Relaxed structures from a DFT study of the Σ17 (410)[001] symmetric tilt grain boundary in fcc Au

They can include metastable forms and reference structures, such as a clean host or a free molecule. Learned potentials proposed many of the starting structures, and made any amorphous part.

One form of the boundary (Au102), relaxed in r2SCAN:
102
Lattice="8.249 0 0 2.0622 8.5028 0 0 0 26.1956" pbc="T T T"
Au 5.154 5.61 0.053
Au 3.151 3.58 0.496
Au 7.161 3.577 0.488
Au 1.02 1.545 1.001
Au 5.164 1.597 1.103
Au 5.175 8.15 1.482
Au 9.253 8.121 1.524
Au 7.223 6.053 2.042
Au 3.098 6.059 2.074
Au 1.03 4.017 2.286
Au 5.151 4.07 2.625
Au 3.098 2.067 3.082
Au 7.212 2.094 3.095
Au 1.013 0.229 3.584
Au 5.176 0.362 3.826
Au 9.249 6.724 3.924
Au 5.212 6.79 3.853
Au 2.496 4.307 4.559
Au 7.818 4.332 4.571
Au 5.16 4.519 5.375
Au 2.954 0.612 5.683
Au 7.358 0.58 5.718
Au 3.116 6.826 5.749
Au 7.218 6.88 5.832
Au 1.024 2.543 6.36
Au 5.16 2.095 6.554
Au 3.073 4.366 7.25
Au 7.246 4.383 7.26
Au 9.312 6.439 7.647
Au 5.141 6.414 7.683
Au 3.1 8.496 7.972
Au 7.227 8.364 8.177
Au 3.075 1.854 8.491
Au 7.246 1.86 8.495
Au 5.156 3.83 9.138
Au 1.039 3.881 9.146
Au 3.091 5.933 9.649
Au 7.227 5.906 9.668
Au 5.126 7.938 10.106
Au 9.316 7.937 10.126
Au 1.034 1.403 10.559
Au 5.159 1.391 10.61
Au 3.105 3.38 11.099
Au 7.211 3.383 11.104
Au 5.153 5.41 11.61
Au 9.287 5.407 11.641
Au 3.112 7.428 12.124
Au 7.204 7.41 12.109
Au 3.095 0.904 12.629
Au 7.22 0.923 12.628
Au 1.032 2.869 13.069
Au 5.158 2.893 13.151
Au 3.151 4.926 13.585
Au 7.16 4.923 13.594
Au 9.292 6.958 14.099
Au 5.148 6.906 14.201
Au 1.058 0.382 14.621
Au 5.136 0.353 14.58
Au 3.089 2.45 15.139
Au 7.214 2.444 15.172
Au 9.281 4.485 15.384
Au 5.16 4.433 15.723
Au 3.099 6.409 16.193
Au 7.213 6.435 16.18
Au 9.299 8.274 16.682
Au 5.135 8.141 16.924
Au 5.099 1.713 16.95
Au 1.063 1.779 17.022
Au 2.493 4.17 17.669
Au 7.815 4.196 17.657
Au 5.152 3.984 18.473
Au 7.196 1.677 18.847
Au 2.953 7.923 18.816
Au 7.357 7.891 18.781
Au 3.093 1.623 18.93
Au 9.287 5.96 19.458
Au 5.151 6.408 19.652
Au 7.238 4.137 20.348
Au 3.065 4.119 20.358
Au 0.999 2.064 20.745
Au 5.171 2.089 20.781
Au 7.211 0.006 21.069
Au 3.084 0.139 21.275
Au 3.065 6.643 21.592
Au 7.236 6.649 21.589
Au 9.272 4.622 22.244
Au 5.155 4.673 22.236
Au 7.22 2.57 22.746
Au 3.084 2.596 22.766
Au 0.995 0.566 23.224
Au 5.186 0.565 23.204
Au 5.153 7.112 23.708
Au 9.277 7.1 23.657
Au 3.1 5.12 24.202
Au 7.206 5.123 24.197
Au 1.024 3.096 24.739
Au 5.158 3.093 24.708
Au 3.107 1.093 25.206
Au 7.199 1.075 25.221
Au 3.091 7.58 25.726
Au 7.216 7.599 25.727
Au 9.279 5.634 26.167

One form of the boundary (Au98), relaxed in r2SCAN:
98
Lattice="8.249 0 0 -2.0622 8.5028 0 0 0 25.1929" pbc="T T T"
Au 5.185 4.874 0.022
Au 7.215 2.793 0.549
Au 3.095 2.804 0.586
Au 5.16 0.753 0.789
Au 1.042 0.813 1.131
Au 1.029 7.327 1.575
Au 5.167 7.352 1.586
Au 3.115 5.49 2.075
Au -1.047 5.621 2.318
Au 0.979 3.549 2.354
Au 5.193 3.481 2.424
Au 3.691 1.066 3.058
Au 6.621 1.088 3.071
Au 1.028 1.281 3.876
Au 3.08 3.592 4.247
Au 1.176 5.878 4.178
Au 5.019 5.852 4.209
Au 7.218 3.645 4.333
Au 3.101 7.808 4.86
Au -1.028 7.36 5.057
Au 3.113 1.126 5.747
Au 7.195 1.146 5.759
Au 1.051 3.176 6.179
Au 5.125 3.2 6.151
Au 3.087 5.253 6.477
Au -1.037 5.127 6.678
Au 1.053 7.114 6.996
Au 5.128 7.118 6.985
Au 1.036 0.59 7.643
Au 5.147 0.63 7.632
Au 3.093 2.689 8.151
Au 7.214 2.674 8.163
Au 1.063 4.689 8.605
Au 5.122 4.697 8.632
Au -1.046 6.644 9.107
Au 3.1 6.66 9.071
Au 3.092 0.135 9.605
Au 7.214 0.139 9.585
Au 1.016 2.171 10.109
Au 5.163 2.158 10.106
Au 3.092 4.188 10.64
Au 7.214 4.165 10.643
Au 1.034 6.134 11.082
Au 5.148 6.157 11.17
Au -1.089 8.183 11.574
Au 3.144 8.174 11.58
Au 3.079 1.705 12.08
Au 7.222 1.651 12.184
Au 1.002 3.629 12.618
Au 5.173 3.601 12.578
Au -1.029 5.71 13.146
Au 3.092 5.699 13.183
Au 1.027 7.75 13.386
Au 5.144 7.69 13.728
Au 1.02 1.15 14.182
Au 5.157 1.176 14.172
Au 3.071 3.013 14.671
Au 7.234 2.882 14.914
Au 0.993 5.021 15.021
Au 5.208 4.954 14.95
Au -0.434 7.415 15.667
Au 2.495 7.437 15.654
Au 5.158 7.222 16.473
Au 5.011 2.625 16.775
Au 1.167 2.651 16.806
Au 3.107 4.911 16.844
Au -1.031 4.858 16.93
Au 3.085 0.695 17.456
Au 7.214 1.143 17.653
Au 3.074 7.376 18.344
Au -1.008 7.357 18.355
Au 1.062 5.303 18.747
Au 5.136 5.327 18.775
Au 3.1 3.25 19.074
Au 7.224 3.376 19.275
Au 1.059 1.385 19.581
Au 5.134 1.389 19.593
Au 1.04 7.873 20.229
Au 5.151 7.913 20.24
Au 3.093 5.814 20.747
Au -1.028 5.829 20.759
Au 1.064 3.805 21.228
Au 5.124 3.813 21.202
Au 3.086 1.843 21.667
Au 7.233 1.858 21.704
Au -1.027 8.363 22.181
Au 3.095 8.368 22.202
Au 1.024 6.345 22.702
Au 5.17 6.331 22.706
Au -1.027 4.338 23.239
Au 3.095 4.315 23.237
Au 5.153 2.369 23.679
Au 1.039 2.346 23.766
Au 3.043 0.329 24.176
Au 7.275 0.32 24.171
Au 3.107 6.798 24.676
Au -1.035 6.852 24.781
Au 1.014 4.902 25.175

One form of the boundary (Au102), relaxed in r2SCAN:
102
Lattice="8.249 0 0 2.0622 8.5028 0 0 0 26.1959" pbc="T T T"
Au 9.287 5.406 0.331
Au 5.153 5.41 0.361
Au 3.105 3.38 0.873
Au 7.211 3.382 0.868
Au 1.034 1.403 1.413
Au 5.158 1.391 1.361
Au 9.316 7.937 1.846
Au 5.125 7.938 1.865
Au 3.091 5.933 2.323
Au 7.226 5.907 2.304
Au 5.156 3.83 2.834
Au 1.039 3.881 2.826
Au 3.074 1.854 3.481
Au 7.245 1.86 3.477
Au 7.227 8.365 3.795
Au 3.099 8.497 4
Au 5.14 6.414 4.288
Au 9.311 6.439 4.325
Au 3.072 4.366 4.722
Au 7.245 4.384 4.712
Au 5.159 2.096 5.417
Au 1.023 2.544 5.613
Au 7.217 6.88 6.14
Au 3.115 6.826 6.223
Au 2.954 0.612 6.288
Au 7.357 0.579 6.252
Au 5.159 4.52 6.597
Au 2.495 4.308 7.413
Au 7.817 4.334 7.402
Au 9.248 6.725 8.048
Au 5.175 0.364 8.145
Au 5.211 6.791 8.119
Au 1.012 0.231 8.387
Au 3.098 2.069 8.89
Au 7.212 2.095 8.877
Au 5.151 4.071 9.347
Au 1.03 4.018 9.686
Au 3.097 6.06 9.897
Au 7.222 6.054 9.93
Au 9.253 8.122 10.448
Au 5.175 8.151 10.49
Au 5.163 1.598 10.869
Au 1.019 1.546 10.97
Au 3.151 3.581 11.476
Au 7.16 3.578 11.485
Au 5.153 5.611 11.919
Au 9.279 5.635 12.001
Au 3.091 7.58 12.442
Au 7.216 7.6 12.441
Au 7.199 1.075 12.946
Au 3.107 1.094 12.961
Au 1.024 3.097 13.429
Au 5.158 3.093 13.459
Au 3.1 5.121 13.966
Au 7.206 5.123 13.971
Au 5.153 7.112 14.459
Au 9.277 7.1 14.51
Au 0.995 0.566 14.944
Au 5.186 0.565 14.963
Au 3.085 2.596 15.402
Au 7.22 2.57 15.421
Au 9.273 4.622 15.924
Au 5.156 4.673 15.932
Au 3.066 6.643 16.575
Au 7.237 6.649 16.578
Au 3.085 0.138 16.893
Au 7.212 0.006 17.098
Au 1 2.064 17.422
Au 5.171 2.089 17.386
Au 3.066 4.119 17.81
Au 7.239 4.137 17.82
Au 5.152 6.406 18.515
Au 9.288 5.959 18.711
Au 3.094 1.623 19.237
Au 7.196 1.677 19.321
Au 2.954 7.924 19.35
Au 7.358 7.891 19.386
Au 5.153 3.982 19.695
Au 2.494 4.169 20.5
Au 7.816 4.195 20.511
Au 1.063 1.777 21.146
Au 5.1 1.712 21.217
Au 5.136 8.139 21.243
Au 9.299 8.272 21.484
Au 3.1 6.408 21.975
Au 7.214 6.434 21.988
Au 5.16 4.432 22.445
Au 9.281 4.484 22.784
Au 3.089 2.449 23.028
Au 7.214 2.443 22.995
Au 1.058 0.381 23.546
Au 5.136 0.352 23.588
Au 5.148 6.905 23.967
Au 9.292 6.957 24.068
Au 3.151 4.925 24.582
Au 7.16 4.922 24.574
Au 5.158 2.892 25.017
Au 1.032 2.868 25.099
Au 3.095 0.903 25.539
Au 7.22 0.923 25.54
Au 3.112 7.428 26.044
Au 7.204 7.409 26.059

One form of the boundary (Au50), relaxed in r2SCAN:
{"group": "Cmc2_1", "cell": {"a": 4.124, "b": 17.006, "c": 25.748}, "sites": [["Au", "4a", 0, 0.0007, 0.2716], ["Au", "4a", 0, 0.0146, 0.1677], ["Au", "4a", 0, 0.0407, 0.5207], ["Au", "4a", 0, 0.0497, 0.9236], ["Au", "4a", 0, 0.0972, 0.3661], ["Au", "4a", 0, 0.1101, 0.0766], ["Au", "4a", 0, 0.1311, 0.6228], ["Au", "4a", 0, 0.1383, 0.8249], ["Au", "4a", 0, 0.1533, 0.2234], ["Au", "4a", 0, 0.1861, 0.4621], ["Au", "4a", 0, 0.1975, 0.9817], ["Au", "4a", 0, 0.2081, 0.7247], ["Au", "4a", 0, 0.2543, 0.3052], ["Au", "4a", 0, 0.2609, 0.1424], ["Au", "4a", 0, 0.2718, 0.5598], ["Au", "4a", 0, 0.2833, 0.8842], ["Au", "4a", 0, 0.3329, 0.404], ["Au", "4a", 0, 0.3422, 0.0419], ["Au", "4a", 0, 0.3624, 0.6522], ["Au", "4a", 0, 0.3744, 0.7921], ["Au", "4a", 0, 0.4107, 0.2114], ["Au", "4a", 0, 0.421, 0.5006], ["Au", "4a", 0, 0.4308, 0.9434], ["Au", "4a", 0, 0.4765, 0.3459], ["Au", "4a", 0, 0.4866, 0.096]]}

One form of the boundary (Au50), relaxed in r2SCAN:
{"group": "P2_1/c", "cell": {"a": 4.124, "b": 25.757, "c": 8.749, "beta": 103.63}, "sites": [["Au", "2b", 0.5, 0, 0], ["Au", "4e", 0.0059, 0.728, 0.6671], ["Au", "4e", 0.0166, 0.5787, 0.5555], ["Au", "4e", 0.0296, 0.181, 0.1267], ["Au", "4e", 0.1167, 0.019, 0.235], ["Au", "4e", 0.1649, 0.6367, 0.8511], ["Au", "4e", 0.1884, 0.116, 0.415], ["Au", "4e", 0.2692, 0.5391, 0.0287], ["Au", "4e", 0.3553, 0.0579, 0.7065], ["Au", "4e", 0.3599, 0.2219, 0.6032], ["Au", "4e", 0.3746, 0.6897, 0.1444], ["Au", "4e", 0.4151, 0.5968, 0.324], ["Au", "4e", 0.4741, 0.1539, 0.8878]]}

One form of the boundary (Au100), relaxed in r2SCAN:
100
Lattice="8.249 0 0 -2.0622 8.5028 0 0 0 25.7495" pbc="T T T"
Au 1.031 5.505 -0.002
Au 3.069 3.482 0.49
Au 7.243 3.483 0.491
Au 1.033 1.501 1.015
Au 5.154 1.478 1.018
Au 1.026 8.038 1.505
Au 5.162 8.04 1.491
Au -1.026 6.015 1.953
Au 3.09 6.011 1.951
Au 5.156 3.943 2.384
Au 1.031 3.941 2.535
Au 3.098 1.965 3.078
Au 7.215 1.965 3.074
Au 1.031 0.136 3.59
Au 5.158 0.137 3.59
Au 1.032 6.496 3.876
Au 5.155 6.522 3.867
Au 3.222 4.385 4.341
Au 7.089 4.384 4.341
Au 1.031 2.748 5.412
Au 3.092 0.725 5.676
Au 7.217 0.725 5.678
Au -1.031 6.852 5.677
Au 3.094 6.852 5.676
Au 5.155 2.748 5.942
Au -0.903 4.385 7.012
Au 2.965 4.384 7.013
Au 1.031 6.522 7.486
Au 5.157 6.496 7.478
Au 1.033 0.137 7.764
Au 5.156 0.136 7.764
Au 3.091 1.965 8.28
Au 7.222 1.965 8.276
Au 5.156 3.941 8.819
Au 1.032 3.943 8.97
Au -1.035 6.011 9.403
Au 3.098 6.015 9.401
Au 5.15 8.038 9.849
Au 1.038 8.04 9.863
Au 1.029 1.478 10.336
Au 5.157 1.501 10.339
Au 3.118 3.483 10.863
Au 7.194 3.482 10.864
Au 1.032 5.521 11.403
Au 5.155 5.505 11.356
Au -1.035 7.509 11.861
Au 3.097 7.513 11.864
Au 3.097 0.994 12.368
Au 7.214 0.99 12.365
Au 1.031 2.982 12.826
Au 5.156 2.998 12.873
Au -1.056 5.02 13.366
Au 3.117 5.021 13.365
Au 1.033 7.025 13.893
Au 5.154 7.002 13.889
Au 1.025 0.463 14.366
Au 5.161 0.465 14.38
Au 3.097 2.491 14.826
Au 7.213 2.488 14.828
Au 1.031 4.56 15.259
Au 5.155 4.562 15.41
Au -1.028 6.537 15.949
Au 3.089 6.538 15.953
Au 1.029 8.365 16.464
Au 5.156 8.367 16.465
Au 1.031 1.981 16.742
Au 5.154 2.007 16.751
Au -0.903 4.119 17.216
Au 2.965 4.118 17.216
Au 5.156 5.755 18.287
Au 3.093 1.65 18.551
Au 7.217 1.65 18.552
Au -1.03 7.778 18.553
Au 3.094 7.778 18.551
Au 1.032 5.755 18.817
Au 3.222 4.119 19.888
Au 7.089 4.118 19.887
Au 1.03 2.007 20.352
Au 5.156 1.981 20.361
Au 1.031 8.367 20.639
Au 5.154 8.365 20.639
Au -1.036 6.538 21.151
Au 3.096 6.537 21.155
Au 1.031 4.562 21.694
Au 5.155 4.56 21.845
Au 3.088 2.488 22.276
Au 7.222 2.491 22.278
Au 1.037 0.465 22.724
Au 5.149 0.463 22.738
Au 1.029 7.002 23.214
Au 5.157 7.025 23.211
Au -1.007 5.021 23.739
Au 3.069 5.02 23.737
Au 1.031 2.998 24.231
Au 5.155 2.982 24.278
Au 3.09 0.99 24.739
Au 7.222 0.994 24.736
Au -1.028 7.513 25.24
Au 3.09 7.509 25.242
Au 5.156 5.521 25.7

One form of the boundary (Au96), relaxed in r2SCAN:
96
Lattice="8.249 0 0 2.0622 8.5028 0 0 0 24.7382" pbc="T T T"
Au 5.048 8.477 0.002
Au 9.177 8.482 0.013
Au 3.005 6.515 0.453
Au 7.101 6.495 0.464
Au 5.081 4.499 0.952
Au 9.161 4.501 0.973
Au 7.138 2.428 1.547
Au 2.998 2.457 1.503
Au 5.027 0.42 1.989
Au 0.916 0.437 2.112
Au 9.141 6.985 2.519
Au 5.082 6.984 2.578
Au 3.016 5.051 2.853
Au 7.095 5.06 2.974
Au 0.982 3.033 3.419
Au 5.09 2.986 3.433
Au 3.109 0.904 3.999
Au 6.829 0.813 4.067
Au 3.029 7.275 4.584
Au 9.02 5.663 5.027
Au 3.107 3.692 5.21
Au 5.266 5.679 5.2
Au 7.167 3.423 5.277
Au 7.022 7.866 5.54
Au 0.756 1.271 5.629
Au 3.325 1.393 6.725
Au 9.48 7.786 6.921
Au 5.186 3.502 7.11
Au 1.092 3.591 7.101
Au 3.101 5.712 7.248
Au 7.344 5.602 7.348
Au 5.245 7.414 7.833
Au 5.535 0.867 8.263
Au 1.015 0.918 8.384
Au 7.305 3.019 8.905
Au 3.145 3.074 8.986
Au 5.259 5.061 9.436
Au 9.368 5.161 9.394
Au 3.186 7.022 9.829
Au 7.338 7.046 9.85
Au 3.205 0.501 10.308
Au 7.33 0.463 10.363
Au 5.249 2.483 10.813
Au 1.119 2.504 10.864
Au 7.327 4.538 11.387
Au 3.177 4.562 11.397
Au 5.253 6.542 11.893
Au 9.385 6.554 11.915
Au 1.134 0.021 12.382
Au 5.263 0.026 12.371
Au 3.21 2.008 12.833
Au 7.306 1.988 12.822
Au 1.151 4.002 13.343
Au 5.23 4.004 13.321
Au 7.314 6.046 13.872
Au 3.173 6.075 13.916
Au 5.284 8.083 14.359
Au 9.395 8.066 14.481
Au 1.17 1.518 14.888
Au 5.229 1.519 14.948
Au 7.295 3.452 15.222
Au 3.216 3.443 15.343
Au 5.221 5.516 15.803
Au 9.329 5.47 15.788
Au 7.202 7.598 16.368
Au 3.482 7.69 16.436
Au 7.282 1.227 16.953
Au 1.291 2.84 17.396
Au 5.045 2.824 17.569
Au 7.205 4.811 17.579
Au 3.145 5.08 17.646
Au 3.289 0.637 17.909
Au 9.555 7.232 17.998
Au 6.986 7.11 19.095
Au 0.832 0.717 19.291
Au 9.219 4.912 19.47
Au 5.125 5.001 19.48
Au 7.21 2.791 19.617
Au 2.968 2.9 19.717
Au 5.066 1.089 20.203
Au 4.777 7.636 20.632
Au 9.297 7.585 20.753
Au 3.006 5.484 21.274
Au 7.166 5.429 21.355
Au 0.943 3.342 21.763
Au 5.052 3.442 21.805
Au 2.973 1.457 22.219
Au 7.125 1.481 22.198
Au 2.981 8.04 22.733
Au 7.107 8.002 22.677
Au 5.063 6.02 23.182
Au 9.192 5.999 23.233
Au 7.134 3.941 23.766
Au 2.984 3.964 23.756
Au 0.926 1.949 24.284
Au 5.058 1.961 24.262

One form of the boundary (Au50), relaxed in r2SCAN:
{"group": "P2_1/c", "cell": {"a": 4.124, "b": 25.758, "c": 8.749, "beta": 103.63}, "sites": [["Au", "2a", 0, 0, 0], ["Au", "4e", 0.026, 0.1539, 0.1122], ["Au", "4e", 0.0849, 0.5968, 0.6759], ["Au", "4e", 0.1256, 0.6896, 0.8555], ["Au", "4e", 0.141, 0.2217, 0.3973], ["Au", "4e", 0.1447, 0.0579, 0.2935], ["Au", "4e", 0.2308, 0.5391, 0.9713], ["Au", "4e", 0.3115, 0.116, 0.5851], ["Au", "4e", 0.335, 0.6366, 0.1488], ["Au", "4e", 0.3833, 0.0189, 0.7651], ["Au", "4e", 0.4701, 0.1811, 0.8734], ["Au", "4e", 0.4834, 0.5787, 0.4444], ["Au", "4e", 0.4935, 0.7279, 0.3325]]}

The cleaved cell (Au102), relaxed in r2SCAN:
102
Lattice="8.249 0 0 2.0622 8.5028 0 0 0 39.1956" pbc="T T F"
Au 3.061 5.431 7.084
Au 5.056 7.37 7.446
Au 9.347 7.396 7.454
Au 5.115 0.722 7.817
Au 1.043 0.872 7.814
Au 3.1 2.795 8.143
Au 7.17 2.628 8.191
Au 9.102 4.634 8.506
Au 5.282 4.652 8.508
Au 7.204 6.657 9.107
Au 3.076 6.855 9.433
Au 3.101 0.385 9.822
Au 7.154 0.329 9.862
Au 5.107 2.383 10.235
Au 1.028 2.38 10.25
Au 7.193 4.32 10.682
Au 3.063 4.355 10.73
Au 5.175 6.319 11.221
Au 9.213 6.307 11.238
Au 7.183 8.33 11.776
Au 3.069 8.365 11.8
Au 3.079 1.867 12.267
Au 7.175 1.859 12.267
Au 0.994 3.845 12.749
Au 5.138 3.852 12.741
Au 3.066 5.847 13.245
Au 7.193 5.833 13.24
Au 5.136 7.853 13.757
Au 9.251 7.851 13.769
Au 1.011 1.358 14.257
Au 5.129 1.364 14.284
Au 3.081 3.357 14.756
Au 7.184 3.352 14.771
Au 5.134 5.36 15.24
Au 9.256 5.346 15.252
Au 7.186 7.348 15.737
Au 3.088 7.367 15.745
Au 3.077 0.855 16.282
Au 7.2 0.871 16.273
Au 1.014 2.83 16.733
Au 5.137 2.857 16.821
Au 3.129 4.879 17.236
Au 7.148 4.879 17.251
Au 9.279 6.896 17.731
Au 5.13 6.851 17.833
Au 5.126 0.295 18.215
Au 1.037 0.325 18.266
Au 3.075 2.402 18.792
Au 7.202 2.395 18.814
Au 9.267 4.44 19.052
Au 5.151 4.394 19.386
Au 3.09 6.367 19.845
Au 7.197 6.393 19.83
Au 9.291 8.225 20.326
Au 5.12 8.122 20.533
Au 5.101 1.663 20.585
Au 1.045 1.754 20.665
Au 2.485 4.141 21.336
Au 7.807 4.17 21.331
Au 5.143 3.912 22.136
Au 7.336 7.846 22.423
Au 7.186 1.633 22.491
Au 2.959 7.904 22.466
Au 3.089 1.582 22.564
Au 9.284 5.936 23.123
Au 5.137 6.348 23.29
Au 3.058 4.069 24.027
Au 7.229 4.092 24.017
Au 0.991 2.029 24.394
Au 5.159 2.043 24.436
Au 9.263 8.479 24.724
Au 3.076 0.093 24.899
Au 3.058 6.602 25.23
Au 7.225 6.61 25.224
Au 5.141 4.608 25.904
Au 9.262 4.567 25.901
Au 3.072 2.536 26.436
Au 7.199 2.523 26.416
Au 0.98 0.534 26.858
Au 5.164 0.535 26.854
Au 5.132 7.077 27.312
Au 9.259 7.065 27.283
Au 3.071 5.041 27.842
Au 7.198 5.042 27.839
Au 1.005 3.035 28.442
Au 5.138 3.036 28.438
Au 3.073 1.047 28.883
Au 7.195 1.049 28.888
Au 3.07 7.591 29.33
Au 7.199 7.591 29.327
Au 5.137 5.573 29.723
Au 9.258 5.579 29.719
Au 3.076 3.325 30.506
Au 7.196 3.324 30.515
Au 1.01 1.422 31.037
Au 5.133 1.42 31.043
Au 5.135 7.998 31.344
Au 9.258 7.998 31.349
Au 3.071 6.065 31.741
Au 7.197 6.066 31.744
Au 5.135 4.192 32.112
Au 9.261 4.191 32.106

The cleaved cell (Au102), relaxed in r2SCAN:
102
Lattice="8.249 0 0 2.0622 8.5028 0 0 0 39.1956" pbc="T T F"
Au 4.964 3.241 6.895
Au 3.139 5.357 7.307
Au 9.364 7.293 7.697
Au 5.062 7.412 7.717
Au 5.165 0.697 7.971
Au 0.944 0.782 8.081
Au 7.2 2.703 8.434
Au 2.835 2.758 8.481
Au 9.093 4.729 8.861
Au 5.269 4.845 9.083
Au 7.232 6.798 9.465
Au 3.064 6.822 9.692
Au 3.108 0.406 10.092
Au 7.135 0.357 10.111
Au 0.963 2.371 10.536
Au 5.108 2.385 10.544
Au 3.052 4.334 11.05
Au 7.213 4.352 11.039
Au 5.155 6.354 11.548
Au 9.239 6.334 11.558
Au 3.058 8.365 12.073
Au 7.192 8.358 12.07
Au 3.054 1.868 12.556
Au 7.187 1.867 12.564
Au 0.997 3.858 13.063
Au 5.139 3.865 13.063
Au 3.064 5.86 13.563
Au 7.199 5.861 13.563
Au 5.137 7.866 14.045
Au 9.252 7.871 14.076
Au 1.011 1.361 14.56
Au 5.131 1.374 14.574
Au 3.082 3.359 15.055
Au 7.19 3.364 15.076
Au 5.136 5.374 15.55
Au 9.262 5.36 15.569
Au 7.19 7.366 16.049
Au 3.092 7.381 16.052
Au 3.084 0.864 16.579
Au 7.203 0.884 16.58
Au 1.019 2.839 17.037
Au 5.141 2.866 17.12
Au 3.133 4.888 17.536
Au 7.15 4.893 17.556
Au 9.284 6.913 18.043
Au 5.136 6.865 18.135
Au 5.131 0.308 18.522
Au 1.044 0.34 18.571
Au 3.082 2.414 19.095
Au 7.205 2.41 19.118
Au 9.272 4.455 19.352
Au 5.15 4.407 19.688
Au 3.096 6.386 20.142
Au 7.202 6.408 20.138
Au 9.296 8.236 20.643
Au 5.128 8.142 20.835
Au 5.11 1.674 20.889
Au 1.051 1.77 20.966
Au 2.499 4.161 21.633
Au 7.823 4.187 21.638
Au 5.157 3.922 22.436
Au 7.337 7.86 22.737
Au 7.2 1.646 22.798
Au 2.98 7.91 22.768
Au 3.091 1.607 22.862
Au 9.292 5.952 23.432
Au 5.149 6.346 23.608
Au 3.069 4.094 24.324
Au 7.237 4.104 24.324
Au 5.166 2.044 24.725
Au 1.002 2.053 24.701
Au 9.278 8.494 25.028
Au 3.077 0.108 25.192
Au 3.069 6.618 25.542
Au 7.232 6.625 25.531
Au 5.144 4.604 26.211
Au 9.274 4.584 26.209
Au 7.194 2.529 26.713
Au 3.091 2.554 26.732
Au 5.156 0.547 27.157
Au 0.998 0.556 27.162
Au 5.129 7.061 27.619
Au 9.269 7.083 27.571
Au 3.118 5.048 28.175
Au 7.166 5.036 28.15
Au 5.143 3.025 28.748
Au 1.008 3.064 28.713
Au 3.052 1.087 29.194
Au 7.222 1.084 29.192
Au 7.159 7.533 29.55
Au 3.109 7.586 29.595
Au 9.266 5.588 29.961
Au 5.147 5.38 30.271
Au 7.021 3.346 30.932
Au 3.245 3.358 30.919
Au 5.118 1.32 31.236
Au 1.036 1.5 31.272
Au 5.117 7.93 31.595
Au 9.3 8.063 31.606
Au 3.009 6.058 31.964
Au 7.278 6.092 31.959
Au 9.252 4.141 32.301
